Relaxed structures from a DFT study of the coincidence interface of C54 TiSi2(001) with N-terminated wurtzite AlN(000-1)

They can include metastable forms and reference structures, such as a clean host or a free molecule. Learned potentials proposed many of the starting structures, and made any amorphous part.

A periodic cell (Al108N108Si54Ti27), relaxed in r2SCAN with the first 30 atoms held:
297
Lattice="9.5153 0 0.0013 4.7153 8.2648 0.0019 1.3097 1.5539 44.7865" pbc="T T T"
Si 2.462 2.542 0.908
Si 4.938 3.933 1.194
Si 9.449 3.909 1.199
Si 7.16 7.919 1.189
Ti 4.943 1.099 1.272
Ti 9.611 1.112 1.328
Si 7.266 2.372 1.304
Ti 7.23 5.277 1.334
Ti 11.995 5.312 1.32
Si 4.763 6.703 1.335
Si 9.77 6.726 1.306
Si 12.053 7.99 1.442
N 11.594 5.046 42.841
N 3.688 2.266 42.861
N 5.269 5.033 42.857
N 8.44 5.05 42.936
N 6.836 7.78 42.99
N 9.998 7.778 42.954
N 6.853 2.288 43.073
N 10.044 2.295 43.066
N 13.173 7.767 43.084
Al 5.196 3.245 43.508
Al 11.713 3.258 43.493
Al 13.2 5.839 43.496
Al 6.836 5.921 43.51
Al 10.052 5.937 43.468
Al 8.434 8.733 43.521
Al 8.453 3.253 43.601
Al 11.558 8.693 43.619
Al 14.791 8.703 43.657
Si 3.639 1.793 3.341
Ti 10.834 3.181 3.293
Si 1.389 0.45 3.4
Si 6.093 0.441 3.443
Si 8.438 1.787 3.449
Ti 6.069 3.19 3.399
Si 3.726 4.579 3.392
Si 8.486 4.58 3.409
Si 6.008 5.929 3.431
Si 10.784 5.922 3.44
Ti 8.418 7.314 3.387
Ti 13.193 7.311 3.54
Si 3.739 0.465 5.519
Si 1.281 1.81 5.515
Si 6.037 1.798 5.548
Ti 3.695 3.172 5.526
Si 10.862 4.539 5.518
Si 8.396 5.937 5.547
Si 8.488 0.459 5.594
Ti 8.441 3.196 5.559
Si 6.094 4.576 5.556
Si 3.649 5.884 5.588
Ti 6.041 7.325 5.556
Ti 10.812 7.308 5.567
Ti 2.506 1.122 7.67
Ti 7.262 1.13 7.679
Si 4.914 2.531 7.678
Si 9.673 2.495 7.675
Si 2.458 3.836 7.668
Si 7.221 3.87 7.687
Ti 4.872 5.244 7.699
Ti 9.628 5.236 7.655
Si 7.272 6.646 7.684
Si 12.026 6.628 7.684
Si 4.826 7.986 7.7
Si 9.57 7.997 7.662
Ti 4.83 1.128 9.798
Ti 9.651 1.107 9.839
Si 2.558 2.536 9.83
Si 7.258 2.5 9.814
Si 4.814 3.824 9.838
Si 9.63 3.866 9.807
Ti 12.062 5.223 9.812
Ti 7.23 5.266 9.836
Si 4.881 6.646 9.844
Si 9.614 6.632 9.766
Si 7.192 7.988 9.823
Si 11.99 7.995 9.784
Si 6.063 0.467 11.788
Si 10.826 5.901 11.782
Si 8.344 1.772 11.92
Si 8.545 4.613 11.916
Ti 10.729 3.073 12
Ti 6.152 3.327 11.979
Si 6.027 6.057 12.009
Ti 8.427 7.3 11.983
Ti 13.166 7.344 12.007
Si 6.061 8.593 12.015
Si 3.587 1.792 12.1
Si 3.759 4.502 12.2
Ti 7.06 0.595 13.995
Si 9.624 0.838 14.017
Ti 8.43 3.188 14.02
Si 7.301 5.572 14.005
Ti 9.858 5.845 13.993
Si 12.57 5.963 14.14
Si 9.096 8.719 14.121
Si 5.55 2.623 14.233
Si 11.414 3.786 14.219
N 6.812 5.941 15.801
N 5.305 8.726 15.817
N 2.132 3.242 15.937
N 5.267 3.167 15.938
N 3.667 5.952 15.884
N 8.459 8.727 15.873
N 8.474 3.192 16.083
N 9.985 5.981 16.105
N 11.668 8.668 16.104
Al 5.253 5.027 16.405
Al 6.866 7.779 16.356
Al 6.92 2.233 16.519
Al 3.683 2.275 16.484
Al 10.054 2.278 16.484
Al 8.429 5.028 16.483
Al 11.571 5.088 16.54
Al 10.064 7.79 16.522
Al 13.247 7.786 16.481
N 5.271 5.028 18.323
N 6.858 7.782 18.298
N 3.694 2.277 18.373
N 6.867 2.281 18.418
N 10.075 2.264 18.384
N 8.415 5.041 18.403
N 11.628 5.037 18.421
N 10.012 7.806 18.423
N 13.242 7.77 18.386
Al 5.288 3.199 18.932
Al 8.461 3.201 18.914
Al 3.706 5.948 18.948
Al 6.846 5.958 18.921
Al 10.01 5.962 18.923
Al 5.292 8.698 18.939
Al 8.425 8.704 18.937
Al 11.621 8.702 18.918
Al 2.121 3.2 18.956
N 2.121 3.199 20.849
N 5.285 3.204 20.835
N 8.47 3.197 20.83
N 3.698 5.951 20.844
N 6.849 5.961 20.829
N 10.03 5.953 20.835
N 5.276 8.706 20.839
N 8.424 8.71 20.839
N 11.619 8.703 20.834
Al 3.706 2.279 21.397
Al 6.883 2.277 21.374
Al 10.05 2.278 21.392
Al 5.278 5.033 21.402
Al 8.446 5.034 21.376
Al 11.618 5.038 21.388
Al 6.851 7.787 21.405
Al 10.025 7.789 21.376
Al 13.201 7.789 21.39
N 3.705 2.277 23.298
N 6.876 2.278 23.285
N 10.048 2.276 23.295
N 5.277 5.032 23.301
N 8.444 5.033 23.287
N 11.619 5.034 23.294
N 6.849 7.786 23.303
N 10.019 7.79 23.286
N 13.195 7.788 23.294
Al 2.116 3.199 23.847
Al 5.291 3.196 23.848
Al 8.458 3.199 23.842
Al 3.688 5.953 23.848
Al 10.029 5.954 23.84
Al 11.604 8.709 23.842
Al 6.862 5.951 23.852
Al 5.26 8.708 23.853
Al 8.435 8.707 23.851
N 8.46 3.199 25.749
N 10.031 5.954 25.747
N 11.604 8.709 25.75
N 2.117 3.199 25.751
N 5.29 3.198 25.752
N 3.689 5.954 25.752
N 6.861 5.953 25.755
N 5.261 8.709 25.756
N 8.434 8.709 25.755
Al 3.705 2.279 26.304
Al 6.877 2.278 26.304
Al 10.048 2.28 26.304
Al 5.276 5.033 26.305
Al 8.449 5.033 26.304
Al 11.619 5.034 26.303
Al 6.849 7.789 26.305
Al 10.021 7.788 26.303
Al 13.191 7.789 26.304
N 3.702 2.278 28.209
N 6.874 2.278 28.209
N 10.045 2.279 28.209
N 5.273 5.033 28.209
N 8.446 5.033 28.209
N 11.616 5.033 28.208
N 6.846 7.788 28.21
N 10.017 7.787 28.208
N 13.188 7.788 28.209
Al 2.114 3.199 28.761
Al 5.286 3.198 28.762
Al 8.458 3.198 28.762
Al 3.685 5.953 28.761
Al 6.858 5.953 28.762
Al 10.03 5.953 28.762
Al 5.258 8.708 28.763
Al 8.43 8.708 28.763
Al 11.601 8.708 28.764
N 2.115 3.2 30.666
N 5.286 3.199 30.666
N 8.458 3.199 30.666
N 3.686 5.953 30.666
N 6.858 5.954 30.667
N 10.03 5.954 30.667
N 5.258 8.709 30.668
N 8.43 8.709 30.668
N 11.601 8.709 30.668
Al 3.702 2.279 31.22
Al 6.873 2.279 31.218
Al 10.046 2.279 31.218
Al 5.274 5.034 31.22
Al 8.446 5.034 31.22
Al 11.617 5.034 31.221
Al 6.846 7.789 31.219
Al 10.017 7.789 31.219
Al 13.189 7.788 31.218
N 3.699 2.278 33.126
N 6.87 2.278 33.122
N 10.043 2.278 33.122
N 5.271 5.033 33.126
N 8.443 5.033 33.124
N 11.614 5.033 33.126
N 6.843 7.788 33.123
N 10.014 7.788 33.124
N 13.186 7.787 33.122
Al 5.284 3.198 33.678
Al 8.455 3.198 33.675
Al 11.626 3.197 33.68
Al 6.855 5.953 33.678
Al 10.026 5.953 33.679
Al 13.199 5.954 33.68
Al 8.427 8.708 33.679
Al 11.599 8.708 33.676
Al 14.77 8.708 33.677
N 5.286 3.198 35.584
N 8.456 3.198 35.578
N 11.626 3.198 35.586
N 6.856 5.955 35.583
N 10.027 5.955 35.585
N 13.199 5.956 35.586
N 8.427 8.708 35.584
N 11.6 8.71 35.579
N 14.77 8.71 35.579
Al 3.7 2.278 36.134
Al 6.876 2.276 36.135
Al 10.039 2.275 36.136
Al 5.272 5.034 36.134
Al 8.442 5.029 36.134
Al 11.615 5.034 36.134
Al 6.838 7.792 36.133
Al 10.019 7.793 36.134
Al 13.187 7.795 36.136
N 3.697 2.276 38.039
N 6.876 2.272 38.04
N 10.032 2.272 38.04
N 5.269 5.033 38.039
N 8.438 5.024 38.039
N 11.612 5.033 38.039
N 6.831 7.793 38.037
N 10.019 7.795 38.039
N 13.184 7.798 38.04
Al 5.291 3.191 38.581
Al 8.453 3.19 38.611
Al 11.615 3.191 38.581
Al 6.856 5.959 38.583
Al 10.019 5.958 38.575
Al 13.198 5.966 38.581
Al 8.421 8.701 38.587
Al 11.603 8.711 38.617
Al 14.763 8.71 38.622
N 5.297 3.188 40.48
N 8.453 3.189 40.532
N 11.61 3.19 40.478
N 6.86 5.964 40.479
N 10.015 5.962 40.468
N 13.199 5.974 40.478
N 8.42 8.696 40.485
N 11.606 8.714 40.541
N 14.76 8.713 40.544
Al 3.696 2.272 40.995
Al 5.274 5.036 40.991
Al 8.44 5.041 41.035
Al 11.607 5.039 40.974
Al 10.007 7.787 41.047
Al 6.866 2.282 41.106
Al 10.045 2.281 41.11
Al 6.84 7.787 41.076
Al 13.186 7.783 41.119

A slab (Al108N108Si56Ti28, net moment 5.8 μB), relaxed in r2SCAN with the first 30 atoms held:
300
Lattice="9.5153 0 0 4.7153 8.2648 0 0 0 55.7059" pbc="T T F"
N 3.676 2.253 33.218
N 5.257 5.02 33.213
N 11.582 5.033 33.198
N 8.428 5.037 33.292
N 6.824 7.767 33.347
N 9.986 7.765 33.31
N 6.841 2.275 33.429
N 10.032 2.282 33.423
N 13.161 7.754 33.441
Al 2.185 3.245 33.848
Al 10.04 5.924 33.825
Al 3.707 0.455 33.876
Al 5.184 3.232 33.865
Al 3.673 5.826 33.852
Al 6.824 5.908 33.867
Al 0.548 0.425 34.011
Al 6.831 0.415 33.975
Al 8.44 3.239 33.958
Si 3.765 4.089 36.053
Si 3.748 1.201 36.334
Si 6.241 5.48 36.339
Si 10.752 5.456 36.344
Ti 6.246 2.646 36.416
Si 8.569 3.918 36.448
Si 6.357 0.008 36.451
Ti 10.914 2.659 36.472
Ti 8.534 6.824 36.478
Ti 13.298 6.858 36.463
Si 6.066 8.249 36.48
Si 8.64 1.272 36.587
N 6.868 0.431 6.49
N 2.096 3.186 6.49
N 6.84 5.941 6.49
N 0.525 0.431 6.586
N 3.696 0.432 6.586
N 5.268 3.186 6.586
N 8.44 3.187 6.586
N 3.668 5.942 6.586
N 10.012 5.941 6.585
Al 6.855 2.196 6.908
Al 3.623 2.301 6.908
Al 10.086 2.301 6.909
Al 11.599 4.951 6.908
Al 5.315 5.056 6.909
Al 8.366 5.056 6.908
Al 6.827 7.706 6.908
Al 10.058 7.811 6.909
Al 13.11 7.811 6.908
N 3.7 2.254 8.85
N 6.853 2.286 8.85
N 10.007 2.255 8.85
N 5.235 5.009 8.85
N 8.443 5.009 8.85
N 11.597 5.041 8.85
N 6.825 7.796 8.85
N 9.979 7.764 8.85
N 13.187 7.764 8.85
Al 6.866 0.43 9.321
Al 2.094 3.185 9.322
Al 6.838 5.94 9.321
Al 0.522 0.43 9.379
Al 3.694 0.43 9.379
Al 5.266 3.185 9.379
Al 8.438 3.185 9.379
Al 3.666 5.94 9.379
Al 10.01 5.94 9.379
N 0.524 0.431 11.289
N 3.696 0.431 11.289
N 6.868 0.431 11.258
N 2.096 3.186 11.258
N 5.268 3.186 11.289
N 8.44 3.186 11.289
N 3.668 5.941 11.289
N 6.84 5.941 11.258
N 10.011 5.941 11.289
Al 3.679 2.268 11.809
Al 6.855 2.262 11.809
Al 10.031 2.268 11.809
Al 5.259 5.023 11.809
Al 8.423 5.023 11.809
Al 11.599 5.017 11.809
Al 6.827 7.771 11.809
Al 10.003 7.778 11.809
Al 13.167 7.778 11.809
N 3.679 2.267 13.725
N 6.853 2.262 13.725
N 10.028 2.267 13.725
N 5.256 5.022 13.725
N 8.422 5.022 13.725
N 11.597 5.017 13.725
N 6.825 7.772 13.725
N 10 7.777 13.725
N 13.166 7.777 13.725
Al 0.523 0.43 14.255
Al 3.694 0.43 14.255
Al 6.866 0.43 14.263
Al 2.094 3.185 14.263
Al 5.266 3.185 14.255
Al 8.438 3.185 14.255
Al 3.666 5.94 14.255
Al 6.838 5.94 14.263
Al 10.01 5.94 14.255
N 0.524 0.431 16.172
N 3.696 0.431 16.172
N 6.868 0.431 16.176
N 2.096 3.186 16.176
N 5.268 3.186 16.172
N 8.44 3.186 16.172
N 3.668 5.941 16.172
N 6.84 5.941 16.176
N 10.011 5.941 16.172
Al 3.684 2.266 16.706
Al 6.855 2.267 16.706
Al 10.026 2.266 16.707
Al 5.255 5.021 16.706
Al 8.428 5.021 16.706
Al 11.599 5.022 16.706
Al 6.827 7.777 16.706
Al 9.998 7.776 16.706
Al 13.171 7.776 16.706
N 3.682 2.265 18.622
N 6.853 2.266 18.622
N 10.025 2.265 18.622
N 5.253 5.02 18.622
N 8.426 5.02 18.622
N 11.597 5.021 18.622
N 6.825 7.775 18.622
N 9.996 7.775 18.622
N 13.169 7.775 18.622
Al 0.523 0.43 19.155
Al 3.694 0.431 19.155
Al 6.866 0.43 19.154
Al 2.095 3.186 19.154
Al 5.266 3.186 19.155
Al 8.438 3.186 19.155
Al 3.666 5.94 19.155
Al 6.838 5.94 19.154
Al 10.01 5.94 19.155
N 0.524 0.431 21.07
N 3.696 0.432 21.071
N 6.867 0.431 21.07
N 2.096 3.187 21.07
N 5.267 3.187 21.071
N 8.44 3.187 21.07
N 3.668 5.941 21.071
N 6.839 5.941 21.07
N 10.012 5.941 21.071
Al 3.683 2.266 21.604
Al 6.855 2.266 21.602
Al 10.027 2.267 21.602
Al 5.255 5.021 21.604
Al 8.427 5.021 21.603
Al 11.599 5.021 21.605
Al 6.827 7.776 21.603
Al 9.999 7.776 21.603
Al 13.17 7.776 21.602
N 3.682 2.265 23.521
N 6.853 2.265 23.517
N 10.026 2.266 23.517
N 5.253 5.02 23.521
N 8.425 5.021 23.519
N 11.597 5.02 23.521
N 6.825 7.775 23.518
N 9.997 7.775 23.519
N 13.169 7.774 23.516
Al 0.522 0.431 24.048
Al 6.867 0.431 24.049
Al 8.438 3.185 24.049
Al 3.694 0.43 24.052
Al 2.093 3.185 24.053
Al 5.267 3.185 24.053
Al 3.666 5.941 24.053
Al 6.838 5.941 24.053
Al 10.009 5.941 24.053
N 0.523 0.432 25.961
N 3.696 0.431 25.968
N 6.869 0.432 25.962
N 2.094 3.185 25.971
N 5.269 3.185 25.97
N 8.44 3.185 25.963
N 3.668 5.944 25.97
N 6.84 5.942 25.969
N 10.01 5.942 25.971
Al 3.684 2.265 26.5
Al 6.86 2.263 26.501
Al 10.022 2.263 26.501
Al 5.256 5.021 26.5
Al 8.426 5.016 26.499
Al 11.599 5.021 26.5
Al 6.822 7.779 26.499
Al 10.003 7.78 26.499
Al 13.171 7.782 26.501
N 3.682 2.263 28.416
N 6.861 2.26 28.416
N 10.018 2.259 28.416
N 5.254 5.02 28.416
N 8.423 5.011 28.415
N 11.598 5.02 28.416
N 6.816 7.78 28.413
N 10.004 7.782 28.415
N 13.169 7.785 28.416
Al 3.691 0.424 28.942
Al 2.085 3.178 28.936
Al 5.276 3.179 28.938
Al 6.841 5.947 28.94
Al 10.004 5.945 28.932
Al 3.668 5.954 28.936
Al 0.517 0.433 28.974
Al 6.873 0.434 28.97
Al 8.438 3.177 28.967
N 2.082 3.177 30.844
N 5.283 3.176 30.847
N 10.002 5.949 30.835
N 3.67 5.961 30.844
N 6.847 5.951 30.846
N 0.516 0.435 30.908
N 3.691 0.418 30.851
N 6.877 0.436 30.906
N 8.439 3.176 30.899
Al 3.683 2.259 31.344
Al 5.26 5.023 31.34
Al 11.594 5.027 31.323
Al 8.427 5.029 31.383
Al 6.827 7.774 31.424
Al 9.993 7.774 31.395
Al 6.852 2.269 31.451
Al 10.032 2.269 31.455
Al 13.172 7.77 31.464
Ti 12.136 4.727 38.439
Ti 5.004 0.594 38.53
Si 2.694 1.994 38.544
Si 4.94 3.337 38.488
Si 5.032 6.126 38.541
Si 7.398 1.988 38.591
Si 9.737 3.329 38.594
Ti 7.37 4.733 38.551
Si 9.789 6.126 38.552
Si 7.306 7.471 38.576
Si 12.084 7.469 38.584
Ti 9.779 0.593 38.687
Ti 2.627 0.606 40.704
Ti 7.399 0.588 40.718
Si 5.046 2.007 40.663
Si 9.789 2.008 40.747
Si 7.346 3.341 40.707
Si 2.58 3.354 40.655
Ti 4.998 4.716 40.678
Ti 9.744 4.741 40.705
Si 7.398 6.123 40.705
Si 12.16 6.085 40.664
Si 4.949 7.43 40.74
Si 9.698 7.481 40.688
Si 1.415 1.267 42.841
Si 6.158 1.269 42.815
Ti 3.808 2.663 42.801
Si 10.973 4.049 42.814
Si 6.205 4.053 42.827
Si 3.774 5.4 42.809
Si 8.529 5.404 42.834
Ti 10.931 6.79 42.803
Si 8.573 8.189 42.817
Si 13.33 8.181 42.839
Ti 8.563 2.666 42.852
Ti 6.176 6.789 42.854
Si 3.77 1.269 44.93
Ti 6.189 2.646 44.949
Si 3.85 4.052 44.927
Si 10.881 5.4 44.927
Si 10.966 8.187 44.927
Si 8.566 1.246 44.973
Ti 10.946 2.676 44.953
Si 8.57 4.075 44.972
Si 6.165 5.377 44.971
Ti 8.544 6.809 44.95
Ti 13.303 6.775 44.95
Si 6.165 8.205 44.974
Ti 5.009 0.593 47.041
Ti 12.122 4.724 47.041
Si 7.412 1.947 47.082
Si 2.662 2.028 47.093
Si 4.954 3.288 47.089
Si 9.717 3.37 47.083
Si 5.012 6.078 47.081
Si 9.777 6.161 47.091
Si 12.069 7.421 47.092
Si 7.321 7.504 47.082
Ti 9.766 0.593 47.169
Ti 7.365 4.724 47.169
Ti 7.449 0.509 49.215
Ti 2.559 0.675 49.218
Si 9.77 2.204 49.227
Si 7.362 3.111 49.225
Ti 5.053 4.642 49.214
Ti 9.68 4.808 49.214
Si 7.367 6.336 49.222
Si 4.959 7.246 49.222
Si 5.059 1.853 49.263
Si 2.554 3.466 49.263
Si 12.182 5.978 49.266
Si 9.662 7.603 49.267
